Relaxed surfaces of BaTi6O12 (I4/m)

Miller indices refer to the conventional cell with roughly a = 10.2 Å, c = 8.9 Å. A slab's termination, or an adsorbate's site, needn't be the most stable one. Unless it was free, the lattice is the bulk crystal's, which may come from another functional.

A (001) slab (6 Ba, 72 O and 36 Ti atoms, net moment 12 μB), relaxed in r2SCAN+U:
114
Lattice="10.1722 0 0 0 10.1722 0 0 0 29.6479" pbc="T T F"
O 4.749 1.631 8.851
O 2.008 1.735 8.902
O 8.437 2.008 8.902
O 8.541 4.749 8.851
O 1.631 5.423 8.851
O 1.735 8.164 8.902
O 8.164 8.437 8.902
O 5.423 8.541 8.851
Ti 6.585 1.672 9.154
Ti 1.672 3.587 9.154
Ti 8.5 6.585 9.154
Ti 3.587 8.5 9.154
Ba 0 0 9.405
Ti 3.479 1.601 10.166
Ti 8.571 3.479 10.166
Ti 1.601 6.693 10.166
Ti 6.693 8.571 10.166
O 6.643 3.118 10.432
O 3.118 3.529 10.432
O 7.054 6.643 10.432
O 3.529 7.054 10.432
O 6.83 0.299 10.451
O 0.299 3.342 10.451
O 9.873 6.83 10.451
O 3.342 9.873 10.451
O 2.012 1.601 11.846
O 4.686 1.736 11.806
O 8.572 2.012 11.846
O 8.436 4.686 11.806
O 1.736 5.486 11.806
O 1.601 8.161 11.846
O 5.486 8.436 11.806
O 8.161 8.572 11.846
Ti 6.644 1.664 11.868
Ti 1.664 3.529 11.868
Ba 5.086 5.086 11.937
Ti 8.509 6.644 11.868
Ti 3.529 8.509 11.868
Ba 0 0 13.073
Ti 3.399 1.521 13.346
Ti 8.652 3.399 13.346
Ti 1.521 6.773 13.346
Ti 6.773 8.652 13.346
O 6.771 0.415 13.364
O 6.676 3.016 13.352
O 0.415 3.402 13.364
O 3.016 3.496 13.352
O 7.157 6.676 13.352
O 9.758 6.771 13.364
O 3.496 7.157 13.352
O 3.402 9.758 13.364
O 1.975 1.556 14.824
O 4.712 1.725 14.824
Ti 6.592 1.735 14.824
O 8.616 1.975 14.824
Ti 1.735 3.58 14.824
O 8.447 4.712 14.824
O 1.725 5.46 14.824
Ti 8.437 6.592 14.824
O 1.556 8.198 14.824
Ti 3.58 8.437 14.824
O 5.46 8.447 14.824
O 8.198 8.616 14.824
O 6.771 0.415 16.284
Ti 3.399 1.521 16.302
O 6.676 3.016 16.296
O 0.415 3.402 16.284
Ti 8.652 3.399 16.302
O 3.016 3.496 16.296
O 7.157 6.676 16.296
Ti 1.521 6.773 16.302
O 9.758 6.771 16.284
O 3.496 7.157 16.296
Ti 6.773 8.652 16.302
O 3.402 9.758 16.284
Ba 0 0 16.575
Ba 5.086 5.086 17.711
O 2.012 1.601 17.802
O 4.686 1.736 17.842
Ti 6.644 1.664 17.78
O 8.572 2.012 17.802
Ti 1.664 3.529 17.78
O 8.436 4.686 17.842
O 1.736 5.486 17.842
Ti 8.509 6.644 17.78
O 1.601 8.161 17.802
O 5.486 8.436 17.842
Ti 3.529 8.509 17.78
O 8.161 8.572 17.802
O 6.83 0.299 19.197
O 6.643 3.118 19.216
O 0.299 3.342 19.197
O 3.118 3.529 19.216
O 7.054 6.643 19.216
O 9.873 6.83 19.197
O 3.529 7.054 19.216
O 3.342 9.873 19.197
Ti 3.479 1.601 19.482
Ti 8.571 3.479 19.482
Ti 1.601 6.693 19.482
Ti 6.693 8.571 19.482
Ba 0 0 20.243
Ti 6.585 1.672 20.494
Ti 1.672 3.587 20.494
Ti 8.5 6.585 20.494
Ti 3.587 8.5 20.494
O 2.008 1.735 20.746
O 8.437 2.008 20.746
O 1.735 8.164 20.746
O 8.164 8.437 20.746
O 4.749 1.631 20.797
O 8.541 4.749 20.797
O 1.631 5.423 20.797
O 5.423 8.541 20.797

A (110) slab with H added as an adsorbate (4 Ba, 1 H, 48 O and 24 Ti atoms, net moment 9 μB), relaxed in r2SCAN+U with the first 22 atoms held:
77
Lattice="8.4605 0 0 -3.7699 7.5741 0 0 0 30.1857" pbc="T T F"
O 6.39 1.292 7.005
O -0.469 3.791 6.997
O 0.933 6.419 6.964
Ba 0.577 1.4 7.123
Ti 5.093 0.388 7.94
Ti -0.293 5.377 7.896
Ti 6.457 3 8.107
O -2.163 4.995 8.437
O 4.612 2.241 8.53
O -0.66 7.42 8.541
O 1.93 2.264 9.239
O 3.435 4.759 9.237
O -3.347 7.453 9.215
O -0.877 2.307 9.441
O 0.591 4.8 9.406
O 2.267 7.415 9.41
Ti 3.643 3.037 9.946
Ti 5.21 5.506 9.936
Ti 2.147 0.39 10.021
Ti 2.124 5.656 10.412
Ti 7.554 0.563 10.541
Ti 0.662 3.166 10.49
O 5.134 3.734 10.95
O 3.557 1.277 11.021
O -1.682 6.34 11.004
O 0.651 1.357 11.338
O 3.879 6.402 11.285
O 2.239 3.775 11.356
O 6.324 1.253 11.822
O -0.484 3.847 11.863
O 1.044 6.36 11.902
Ti 4.62 0.674 12.491
Ti 6.159 3.175 12.486
Ti -0.758 5.66 12.533
O 4.471 2.388 13.425
O -2.34 5.016 13.428
O -0.752 7.455 13.41
Ba 3.396 5.498 13.821
Ba 1.326 2.107 13.896
O 5.514 0.152 14.256
O 7 2.674 14.281
O 0.122 5.061 14.266
Ti 5.361 1.854 15.158
Ti -1.448 4.415 15.194
Ti 0.06 6.951 15.189
O 3.625 1.298 15.831
O 5.206 3.782 15.769
O -1.717 6.219 15.871
O 0.792 1.196 16.396
O 2.385 3.762 16.364
O 3.971 6.312 16.364
O 6.411 1.394 16.686
O 1.037 6.236 16.659
O -0.53 3.802 16.774
Ti 4.144 4.444 17.231
Ti -2.821 6.969 17.193
Ti 2.496 1.901 17.297
Ti 2.586 7.134 17.541
Ti 1.167 4.575 17.637
Ti -0.521 2.028 17.709
O 4.066 2.701 18.322
O 2.45 0.164 18.352
O 1.113 2.786 18.433
O 5.556 5.302 18.398
O 8.088 0.262 18.484
O 2.764 5.259 18.475
O 5.356 0.182 19.143
O 6.848 2.621 19.238
O 0.14 5.349 19.18
Ti -1.598 4.588 19.63
Ti 5.012 1.995 19.661
Ti -0.352 7.145 19.781
Ba 4.108 6.27 20.439
O 3.817 1.139 20.782
O 5.173 3.742 20.835
O -1.621 6.199 20.767
H 5.302 3.532 21.765

A (110) slab with H added as an adsorbate (4 Ba, 1 H, 48 O and 24 Ti atoms, net moment 9 μB), relaxed in r2SCAN+U with the first 22 atoms held:
77
Lattice="8.4605 0 0 -3.7699 7.5741 0 0 0 30.1857" pbc="T T F"
O 6.39 1.292 7.005
O -0.469 3.791 6.997
O 0.933 6.419 6.964
Ba 0.577 1.4 7.123
Ti 5.093 0.388 7.94
Ti -0.293 5.377 7.896
Ti 6.457 3 8.107
O -2.163 4.995 8.437
O 4.612 2.241 8.53
O -0.66 7.42 8.541
O 1.93 2.264 9.239
O 3.435 4.759 9.237
O -3.347 7.453 9.215
O -0.877 2.307 9.441
O 0.591 4.8 9.406
O 2.267 7.415 9.41
Ti 3.643 3.037 9.946
Ti 5.21 5.506 9.936
Ti 2.147 0.39 10.021
Ti 2.124 5.656 10.412
Ti 7.554 0.563 10.541
Ti 0.662 3.166 10.49
O 5.136 3.731 10.945
O 3.555 1.276 11.024
O -1.681 6.341 11.006
O 0.651 1.358 11.339
O 3.88 6.402 11.285
O 2.24 3.774 11.355
O 6.323 1.247 11.823
O -0.477 3.848 11.867
O 1.043 6.362 11.9
Ti 4.617 0.67 12.493
Ti 6.161 3.171 12.481
Ti -0.756 5.664 12.536
O 4.466 2.389 13.421
O -2.34 5.015 13.421
O -0.751 7.456 13.415
Ba 3.422 5.536 13.836
Ba 1.362 2.143 13.877
O 5.506 0.149 14.263
O 6.991 2.676 14.273
O 0.125 5.07 14.27
Ti 5.346 1.862 15.152
Ti -1.451 4.414 15.184
Ti 0.063 6.95 15.207
O 3.613 1.31 15.827
O 5.203 3.781 15.782
O -1.732 6.215 15.849
O 0.796 1.212 16.362
O 2.356 3.765 16.384
O 3.958 6.309 16.385
O 6.41 1.378 16.659
O -0.512 3.797 16.735
O 0.986 6.258 16.739
Ti 4.108 4.416 17.231
Ti -2.795 7.018 17.175
Ti 2.503 1.893 17.32
Ti 2.59 7.147 17.56
Ti -0.516 1.996 17.656
Ti 1.122 4.552 17.659
O 2.435 0.143 18.305
O 4.023 2.693 18.373
O 1.11 2.766 18.426
O 5.591 5.328 18.373
O 8.105 0.265 18.481
O 2.726 5.249 18.487
O 6.88 2.696 19.141
O 5.46 0.236 19.207
O -0.014 5.221 19.252
Ti -1.752 4.509 19.561
Ti -0.175 7.251 19.703
Ti 4.99 2.124 19.812
Ba 3.945 6.213 20.46
O 5.321 3.84 20.691
O -1.797 6.27 20.815
O 3.896 1.166 20.908
H -1.562 6.104 21.733

A (110) slab with H added as an adsorbate (4 Ba, 1 H, 48 O and 24 Ti atoms, net moment 9 μB), relaxed in r2SCAN+U with the first 22 atoms held:
77
Lattice="8.4605 0 0 -3.7699 7.5741 0 0 0 30.1857" pbc="T T F"
O 6.39 1.292 7.005
O -0.469 3.791 6.997
O 0.933 6.419 6.964
Ba 0.577 1.4 7.123
Ti 5.093 0.388 7.94
Ti -0.293 5.377 7.896
Ti 6.457 3 8.107
O -2.163 4.995 8.437
O 4.612 2.241 8.53
O -0.66 7.42 8.541
O 1.93 2.264 9.239
O 3.435 4.759 9.237
O -3.347 7.453 9.215
O -0.877 2.307 9.441
O 0.591 4.8 9.406
O 2.267 7.415 9.41
Ti 3.643 3.037 9.946
Ti 5.21 5.506 9.936
Ti 2.147 0.39 10.021
Ti 2.124 5.656 10.412
Ti 7.554 0.563 10.541
Ti 0.662 3.166 10.49
O 5.136 3.733 10.946
O 3.558 1.274 11.02
O -1.681 6.339 11.004
O 0.652 1.356 11.339
O 3.879 6.402 11.285
O 2.241 3.775 11.355
O 6.325 1.252 11.823
O -0.48 3.846 11.867
O 1.044 6.359 11.903
Ti 4.619 0.669 12.49
Ti 6.161 3.177 12.485
Ti -0.764 5.659 12.536
O 4.47 2.39 13.418
O -2.347 5.016 13.425
O -0.756 7.457 13.408
Ba 3.391 5.48 13.812
Ba 1.319 2.095 13.9
O 5.505 0.148 14.257
O 6.994 2.682 14.279
O 0.116 5.066 14.273
Ti 5.348 1.859 15.15
Ti -1.449 4.417 15.199
Ti 0.051 6.956 15.192
O 3.618 1.309 15.826
O 5.198 3.783 15.782
O -1.735 6.226 15.853
O 0.793 1.189 16.4
O 2.371 3.787 16.375
O 3.957 6.306 16.361
O 6.419 1.377 16.649
O 0.99 6.25 16.702
O -0.531 3.804 16.77
Ti 4.151 4.457 17.245
Ti -2.842 6.937 17.2
Ti 2.501 1.93 17.298
Ti 2.574 7.146 17.534
Ti 1.14 4.559 17.634
Ti -0.521 1.984 17.684
O 2.477 0.156 18.298
O 4.045 2.738 18.364
O 1.105 2.79 18.435
O 5.576 5.357 18.404
O 8.079 0.239 18.486
O 2.734 5.265 18.469
O 5.332 0.183 19.126
O 6.841 2.554 19.194
O 0.059 5.32 19.257
Ti -0.203 7.222 19.624
Ti -1.65 4.452 19.679
Ti 4.985 2.179 19.801
Ba 4.022 6.161 20.441
O 5.269 3.772 20.729
O 3.797 1.103 20.783
O -1.715 6.368 20.824
H -1.443 6.385 21.746

A (110) slab with H added as an adsorbate (4 Ba, 1 H, 48 O and 24 Ti atoms, net moment 7 μB), relaxed in r2SCAN+U with the first 22 atoms held:
77
Lattice="8.4605 0 0 -3.7699 7.5741 0 0 0 30.1857" pbc="T T F"
O 6.39 1.292 7.005
O -0.469 3.791 6.997
O 0.933 6.419 6.964
Ba 0.577 1.4 7.123
Ti 5.093 0.388 7.94
Ti -0.293 5.377 7.896
Ti 6.457 3 8.107
O -2.163 4.995 8.437
O 4.612 2.241 8.53
O -0.66 7.42 8.541
O 1.93 2.264 9.239
O 3.435 4.759 9.237
O -3.347 7.453 9.215
O -0.877 2.307 9.441
O 0.591 4.8 9.406
O 2.267 7.415 9.41
Ti 3.643 3.037 9.946
Ti 5.21 5.506 9.936
Ti 2.147 0.39 10.021
Ti 2.124 5.656 10.412
Ti 7.554 0.563 10.541
Ti 0.662 3.166 10.49
O 3.55 1.279 11.028
O 5.13 3.734 10.951
O -1.686 6.345 11.009
O 0.649 1.358 11.34
O 3.877 6.402 11.287
O 2.238 3.776 11.359
O 6.316 1.25 11.813
O -0.495 3.846 11.85
O 1.037 6.361 11.893
Ti 4.619 0.678 12.493
Ti 6.151 3.168 12.486
Ti -0.75 5.652 12.528
O 4.479 2.377 13.441
O -2.332 5.002 13.439
O -0.744 7.448 13.426
Ba 3.395 5.481 13.831
Ba 1.363 2.122 13.891
O 5.536 0.133 14.244
O 0.144 5.05 14.234
O 7.016 2.65 14.257
Ti 5.423 1.82 15.171
Ti -1.418 4.393 15.182
Ti 0.086 6.928 15.181
O 5.268 3.741 15.817
O 3.685 1.259 15.859
O -1.668 6.176 15.899
O 0.931 1.141 16.377
O 2.462 3.683 16.363
O 4.039 6.248 16.391
O 6.503 1.317 16.643
O 1.115 6.164 16.609
O -0.404 3.726 16.661
Ti -2.852 7.007 17.101
Ti 2.663 1.987 17.34
Ti 4.137 4.303 17.281
Ti 2.567 7.113 17.601
Ti -0.49 2.046 17.719
Ti 1.132 4.587 17.699
O 2.471 0.186 18.262
O 5.584 5.313 18.34
O 4.136 2.625 18.351
O 1.189 2.752 18.402
O 8.103 0.256 18.456
O 2.777 5.217 18.481
O 5.286 0.1 19.115
O 6.912 2.744 19.073
O -0.001 5.242 19.107
Ti -1.815 4.601 19.63
Ti -0.358 7.185 19.692
Ti 5.147 2.005 20.054
O -1.709 6.226 20.629
Ba 3.987 6.43 20.567
O 3.698 1.122 20.738
O 5.287 3.787 20.676
H 6.35 1.229 21.174

A (110) slab with H added as an adsorbate (4 Ba, 1 H, 48 O and 24 Ti atoms, net moment 7 μB), relaxed in r2SCAN+U with the first 22 atoms held:
77
Lattice="8.4605 0 0 -3.7699 7.5741 0 0 0 30.1857" pbc="T T F"
O 6.39 1.292 7.005
O -0.469 3.791 6.997
O 0.933 6.419 6.964
Ba 0.577 1.4 7.123
Ti 5.093 0.388 7.94
Ti -0.293 5.377 7.896
Ti 6.457 3 8.107
O -2.163 4.995 8.437
O 4.612 2.241 8.53
O -0.66 7.42 8.541
O 1.93 2.264 9.239
O 3.435 4.759 9.237
O -3.347 7.453 9.215
O -0.877 2.307 9.441
O 0.591 4.8 9.406
O 2.267 7.415 9.41
Ti 3.643 3.037 9.946
Ti 5.21 5.506 9.936
Ti 2.147 0.39 10.021
Ti 2.124 5.656 10.412
Ti 7.554 0.563 10.541
Ti 0.662 3.166 10.49
O 3.547 1.281 11.027
O 5.127 3.736 10.955
O -1.686 6.344 11.012
O 0.648 1.359 11.342
O 3.875 6.402 11.289
O 2.236 3.778 11.357
O 6.312 1.25 11.805
O -0.496 3.846 11.852
O 1.032 6.362 11.892
Ti 4.62 0.68 12.495
Ti 6.15 3.162 12.488
Ti -0.747 5.651 12.526
O 4.476 2.377 13.449
O -2.333 4.999 13.443
O -0.75 7.448 13.429
Ba 3.378 5.482 13.83
Ba 1.368 2.13 13.904
O 5.533 0.137 14.226
O 0.149 5.054 14.24
O 7.014 2.635 14.25
Ti 5.42 1.817 15.176
Ti -1.434 4.389 15.17
Ti 0.086 6.933 15.172
O 5.279 3.724 15.827
O 3.683 1.264 15.86
O -1.637 6.157 15.919
O 4.073 6.25 16.346
O 0.95 1.133 16.379
O 2.459 3.669 16.398
O -0.423 3.662 16.622
O 1.212 6.283 16.603
O 6.482 1.218 16.658
Ti -2.848 7.001 17.094
Ti 4.154 4.34 17.302
Ti 2.683 1.987 17.371
Ti 2.57 7.095 17.607
Ti -0.441 2.077 17.725
Ti 1.103 4.546 17.67
O 2.497 0.177 18.264
O 5.628 5.32 18.341
O 8.065 0.219 18.428
O 4.137 2.621 18.37
O 1.202 2.653 18.45
O 2.856 5.338 18.47
O 5.322 0.106 19.079
O 6.911 2.748 19.058
O 0.018 5.245 19.147
Ti -1.786 4.609 19.638
Ti -0.341 7.17 19.697
Ti 5.184 2.016 20.053
O -1.712 6.246 20.635
Ba 4.028 6.443 20.598
O 5.318 3.782 20.694
O 3.761 1.091 20.752
H 6.397 1.224 21.155

A (110) slab with H added as an adsorbate (4 Ba, 1 H, 48 O and 24 Ti atoms, net moment 7 μB), relaxed in r2SCAN+U with the first 22 atoms held:
77
Lattice="8.4605 0 0 -3.7699 7.5741 0 0 0 30.1857" pbc="T T F"
O 6.39 1.292 7.005
O -0.469 3.791 6.997
O 0.933 6.419 6.964
Ba 0.577 1.4 7.123
Ti 5.093 0.388 7.94
Ti -0.293 5.377 7.896
Ti 6.457 3 8.107
O -2.163 4.995 8.437
O 4.612 2.241 8.53
O -0.66 7.42 8.541
O 1.93 2.264 9.239
O 3.435 4.759 9.237
O -3.347 7.453 9.215
O -0.877 2.307 9.441
O 0.591 4.8 9.406
O 2.267 7.415 9.41
Ti 3.643 3.037 9.946
Ti 5.21 5.506 9.936
Ti 2.147 0.39 10.021
Ti 2.124 5.656 10.412
Ti 7.554 0.563 10.541
Ti 0.662 3.166 10.49
O 5.138 3.729 10.944
O 3.556 1.276 11.023
O -1.678 6.34 11.003
O 0.653 1.356 11.339
O 3.881 6.401 11.284
O 2.241 3.774 11.356
O 6.327 1.246 11.828
O -0.48 3.845 11.868
O 1.049 6.358 11.906
Ti 4.616 0.676 12.495
Ti 6.157 3.171 12.482
Ti -0.757 5.663 12.533
O 4.466 2.387 13.423
O -2.341 5.015 13.418
O -0.753 7.455 13.41
Ba 3.388 5.528 13.821
Ba 1.347 2.131 13.881
O 5.507 0.154 14.269
O 6.987 2.673 14.284
O 0.12 5.07 14.27
Ti 5.357 1.858 15.16
Ti -1.453 4.419 15.187
Ti 0.053 6.951 15.2
O 3.613 1.308 15.811
O 5.192 3.795 15.767
O -1.747 6.228 15.849
O 0.777 1.196 16.381
O 2.373 3.788 16.354
O 3.909 6.339 16.391
O 6.38 1.384 16.707
O -0.512 3.786 16.727
O 1.001 6.267 16.715
Ti 4.11 4.469 17.206
Ti -2.874 6.97 17.158
Ti 2.508 1.914 17.291
Ti 1.139 4.569 17.634
Ti -0.514 2.007 17.672
Ti 2.525 7.17 17.663
O 2.453 0.141 18.282
O 4.077 2.73 18.303
O 1.121 2.778 18.424
O 5.565 5.33 18.351
O 8.083 0.262 18.503
O 2.733 5.256 18.494
O 6.872 2.626 19.192
O 0.05 5.288 19.165
O 5.307 0.197 19.299
Ti -1.772 4.583 19.647
Ti 5.075 2.213 19.701
Ti -0.368 7.069 19.678
Ba 4.08 6.202 20.511
O 5.164 3.753 20.725
O -1.689 6.316 20.721
O 3.73 1.168 20.858
H 3.003 1.608 21.305

A (110) slab with H added as an adsorbate (4 Ba, 1 H, 48 O and 24 Ti atoms, net moment 9 μB), relaxed in r2SCAN+U with the first 22 atoms held:
77
Lattice="8.4605 0 0 -3.7699 7.5741 0 0 0 30.1857" pbc="T T F"
O 6.39 1.292 7.005
O -0.469 3.791 6.997
O 0.933 6.419 6.964
Ba 0.577 1.4 7.123
Ti 5.093 0.388 7.94
Ti -0.293 5.377 7.896
Ti 6.457 3 8.107
O -2.163 4.995 8.437
O 4.612 2.241 8.53
O -0.66 7.42 8.541
O 1.93 2.264 9.239
O 3.435 4.759 9.237
O -3.347 7.453 9.215
O -0.877 2.307 9.441
O 0.591 4.8 9.406
O 2.267 7.415 9.41
Ti 3.643 3.037 9.946
Ti 5.21 5.506 9.936
Ti 2.147 0.39 10.021
Ti 2.124 5.656 10.412
Ti 7.554 0.563 10.541
Ti 0.662 3.166 10.49
O 5.141 3.731 10.943
O 3.559 1.277 11.016
O -1.68 6.337 11.001
O 0.653 1.356 11.338
O 3.88 6.403 11.286
O 2.239 3.774 11.355
O 6.327 1.258 11.825
O -0.477 3.836 11.875
O 1.044 6.363 11.901
Ti 4.62 0.682 12.494
Ti 6.154 3.184 12.488
Ti -0.757 5.651 12.528
O 4.469 2.398 13.407
O -2.341 5.018 13.43
O -0.766 7.462 13.398
Ba 3.41 5.555 13.839
Ba 1.336 2.157 13.879
O 5.496 0.156 14.253
O 6.998 2.673 14.298
O 0.123 5.072 14.269
Ti 5.402 1.875 15.15
Ti -1.453 4.444 15.218
Ti 0.021 6.955 15.16
O 3.611 1.309 15.785
O 5.196 3.793 15.782
O -1.741 6.233 15.885
O 0.812 1.204 16.401
O 2.324 3.746 16.427
O 3.938 6.336 16.404
O 6.32 1.345 16.704
O 1.032 6.287 16.685
O -0.5 3.813 16.77
Ti 2.561 1.865 17.235
Ti 4.103 4.442 17.24
Ti -2.891 7.036 17.176
Ti 1.107 4.68 17.621
Ti -0.606 2.028 17.691
Ti 2.537 7.161 17.691
O 2.46 0.163 18.322
O 4.06 2.696 18.33
O 5.607 5.298 18.349
O 8.09 0.233 18.542
O 2.738 5.258 18.519
O 1.178 2.754 18.579
O 0.01 5.247 19.187
O 5.333 0.169 19.287
O 6.854 2.692 19.302
H 1.328 2.713 19.527
Ti -1.774 4.586 19.635
Ti 4.946 2.185 19.805
Ti -0.378 7.2 19.777
Ba 4.026 6.252 20.549
O 3.63 1.216 20.728
O 5.166 3.859 20.666
O -1.713 6.217 20.698

A (110) slab with H added as an adsorbate (4 Ba, 1 H, 48 O and 24 Ti atoms, net moment 9 μB), relaxed in r2SCAN+U with the first 22 atoms held:
77
Lattice="8.4605 0 0 -3.7699 7.5741 0 0 0 30.1857" pbc="T T F"
O 6.39 1.292 7.005
O -0.469 3.791 6.997
O 0.933 6.419 6.964
Ba 0.577 1.4 7.123
Ti 5.093 0.388 7.94
Ti -0.293 5.377 7.896
Ti 6.457 3 8.107
O -2.163 4.995 8.437
O 4.612 2.241 8.53
O -0.66 7.42 8.541
O 1.93 2.264 9.239
O 3.435 4.759 9.237
O -3.347 7.453 9.215
O -0.877 2.307 9.441
O 0.591 4.8 9.406
O 2.267 7.415 9.41
Ti 3.643 3.037 9.946
Ti 5.21 5.506 9.936
Ti 2.147 0.39 10.021
Ti 2.124 5.656 10.412
Ti 7.554 0.563 10.541
Ti 0.662 3.166 10.49
O 5.14 3.731 10.943
O 3.558 1.277 11.017
O -1.679 6.338 11.002
O 0.654 1.355 11.34
O 3.88 6.403 11.286
O 2.24 3.773 11.355
O 6.327 1.261 11.819
O -0.474 3.839 11.879
O 1.046 6.36 11.901
Ti 4.623 0.667 12.485
Ti 6.162 3.191 12.483
Ti -0.771 5.655 12.538
O 4.481 2.391 13.415
O -2.348 5.02 13.426
O -0.755 7.459 13.404
Ba 3.402 5.544 13.839
Ba 1.333 2.144 13.872
O 5.511 0.158 14.235
O 7.002 2.671 14.297
O 0.124 5.067 14.284
Ti 5.386 1.869 15.13
Ti -1.434 4.42 15.24
Ti 0.053 6.949 15.177
O 3.615 1.316 15.78
O 5.203 3.77 15.794
O -1.725 6.239 15.875
O 0.803 1.232 16.443
O 2.366 3.751 16.426
O 3.966 6.329 16.371
O 6.349 1.25 16.676
O 1.12 6.377 16.666
O -0.566 3.82 16.789
Ti 2.568 1.888 17.233
Ti 4.104 4.457 17.234
Ti -2.86 7.012 17.175
Ti -0.605 2.017 17.708
Ti 1.092 4.651 17.658
Ti 2.552 7.148 17.68
O 2.473 0.171 18.325
O 4.072 2.706 18.336
O 5.638 5.294 18.342
O 8.057 0.164 18.518
O 2.822 5.34 18.514
O 1.187 2.738 18.603
O 0.022 5.271 19.241
O 5.354 0.182 19.26
O 6.88 2.697 19.276
H 1.416 2.65 19.535
Ti -1.759 4.605 19.642
Ti 4.967 2.185 19.797
Ti -0.374 7.203 19.777
Ba 4.032 6.241 20.567
O 3.658 1.223 20.727
O 5.204 3.851 20.675
O -1.729 6.243 20.694

A (110) slab with H added as an adsorbate (4 Ba, 1 H, 48 O and 24 Ti atoms, net moment 9 μB), relaxed in r2SCAN+U with the first 22 atoms held:
77
Lattice="8.4605 0 0 -3.7699 7.5741 0 0 0 30.1857" pbc="T T F"
O 6.39 1.292 7.005
O -0.469 3.791 6.997
O 0.933 6.419 6.964
Ba 0.577 1.4 7.123
Ti 5.093 0.388 7.94
Ti -0.293 5.377 7.896
Ti 6.457 3 8.107
O -2.163 4.995 8.437
O 4.612 2.241 8.53
O -0.66 7.42 8.541
O 1.93 2.264 9.239
O 3.435 4.759 9.237
O -3.347 7.453 9.215
O -0.877 2.307 9.441
O 0.591 4.8 9.406
O 2.267 7.415 9.41
Ti 3.643 3.037 9.946
Ti 5.21 5.506 9.936
Ti 2.147 0.39 10.021
Ti 2.124 5.656 10.412
Ti 7.554 0.563 10.541
Ti 0.662 3.166 10.49
O 5.135 3.736 10.947
O 3.556 1.277 11.024
O -1.681 6.338 11.002
O 0.653 1.357 11.344
O 3.878 6.402 11.289
O 2.238 3.779 11.363
O 6.319 1.248 11.815
O -0.487 3.847 11.857
O 1.042 6.361 11.893
Ti 4.615 0.674 12.498
Ti 6.157 3.167 12.479
Ti -0.753 5.665 12.531
O 4.468 2.392 13.426
O -2.339 5.011 13.42
O -0.757 7.452 13.412
Ba 3.399 5.517 13.824
Ba 1.352 2.154 13.875
O 5.509 0.15 14.263
O 6.994 2.662 14.271
O 0.129 5.069 14.256
Ti 5.367 1.86 15.157
Ti -1.453 4.415 15.179
Ti 0.056 6.94 15.198
O 3.633 1.297 15.811
O 5.207 3.782 15.773
O -1.743 6.218 15.859
O 0.784 1.187 16.359
O 2.379 3.782 16.351
O 3.936 6.345 16.396
O 6.391 1.379 16.703
O -0.489 3.774 16.701
O 1.005 6.266 16.722
Ti -2.859 7.006 17.146
Ti 4.122 4.468 17.214
Ti 2.506 1.9 17.273
Ti 1.147 4.553 17.624
Ti -0.518 2.027 17.688
Ti 2.534 7.171 17.651
O 2.436 0.154 18.271
O 4.081 2.713 18.287
O 1.129 2.76 18.417
O 5.573 5.35 18.364
O 8.089 0.279 18.501
O 2.732 5.259 18.495
O 6.869 2.702 19.165
O 0.022 5.174 19.176
O 5.37 0.227 19.296
Ti 5.068 2.201 19.678
Ti -1.754 4.668 19.662
Ti -0.349 7.076 19.668
Ba 4.015 6.241 20.501
O 5.187 3.778 20.65
O -1.761 6.155 20.77
O 3.726 1.208 20.85
H 3.019 1.69 21.286

A (110) slab (4 Ba, 48 O and 24 Ti atoms, net moment 8 μB), relaxed in r2SCAN+U with the first 22 atoms held:
76
Lattice="8.4605 0 0 -3.7699 7.5741 0 0 0 30.1857" pbc="T T F"
O 6.39 1.292 7.005
O -0.469 3.791 6.997
O 0.933 6.419 6.964
Ba 0.577 1.4 7.123
Ti 5.093 0.388 7.94
Ti -0.293 5.377 7.896
Ti 6.457 3 8.107
O -2.163 4.995 8.437
O 4.612 2.241 8.53
O -0.66 7.42 8.541
O 1.93 2.264 9.239
O 3.435 4.759 9.237
O -3.347 7.453 9.215
O -0.877 2.307 9.441
O 0.591 4.8 9.406
O 2.267 7.415 9.41
Ti 3.643 3.037 9.946
Ti 5.21 5.506 9.936
Ti 2.147 0.39 10.021
Ti 2.124 5.656 10.412
Ti 7.554 0.563 10.541
Ti 0.662 3.166 10.49
O 3.555 1.277 11.024
O 5.132 3.738 10.95
O -1.683 6.338 11.003
O 0.653 1.358 11.345
O 3.878 6.402 11.289
O 2.238 3.779 11.364
O 6.318 1.252 11.811
O -0.489 3.849 11.854
O 1.041 6.362 11.891
Ti 4.617 0.672 12.496
Ti 6.158 3.168 12.481
Ti -0.755 5.664 12.532
O 4.471 2.39 13.43
O -2.337 5.011 13.425
O -0.755 7.452 13.414
Ba 3.4 5.505 13.82
Ba 1.351 2.148 13.878
O 5.515 0.146 14.253
O 7.004 2.662 14.267
O 0.133 5.062 14.253
Ti 5.37 1.852 15.158
Ti -1.442 4.405 15.181
Ti 0.067 6.94 15.195
O 3.641 1.289 15.826
O 5.22 3.772 15.777
O -1.72 6.211 15.865
O 0.8 1.181 16.365
O 2.382 3.76 16.356
O 3.97 6.325 16.376
O 6.416 1.368 16.685
O -0.49 3.771 16.715
O 1.038 6.241 16.687
Ti -2.85 7.008 17.132
Ti 4.122 4.438 17.213
Ti 2.509 1.904 17.288
Ti 1.145 4.556 17.64
Ti 2.551 7.158 17.62
Ti -0.528 2.023 17.711
O 2.456 0.148 18.3
O 4.07 2.697 18.31
O 5.606 5.318 18.342
O 1.125 2.765 18.422
O 8.099 0.254 18.492
O 2.753 5.249 18.483
O 0.013 5.257 19.149
O 5.351 0.17 19.22
O 6.876 2.687 19.175
Ti -1.751 4.6 19.61
Ti -0.357 7.186 19.736
Ti 4.965 2.158 19.765
Ba 4.023 6.234 20.5
O 5.244 3.82 20.644
O 3.703 1.177 20.719
O -1.702 6.208 20.665
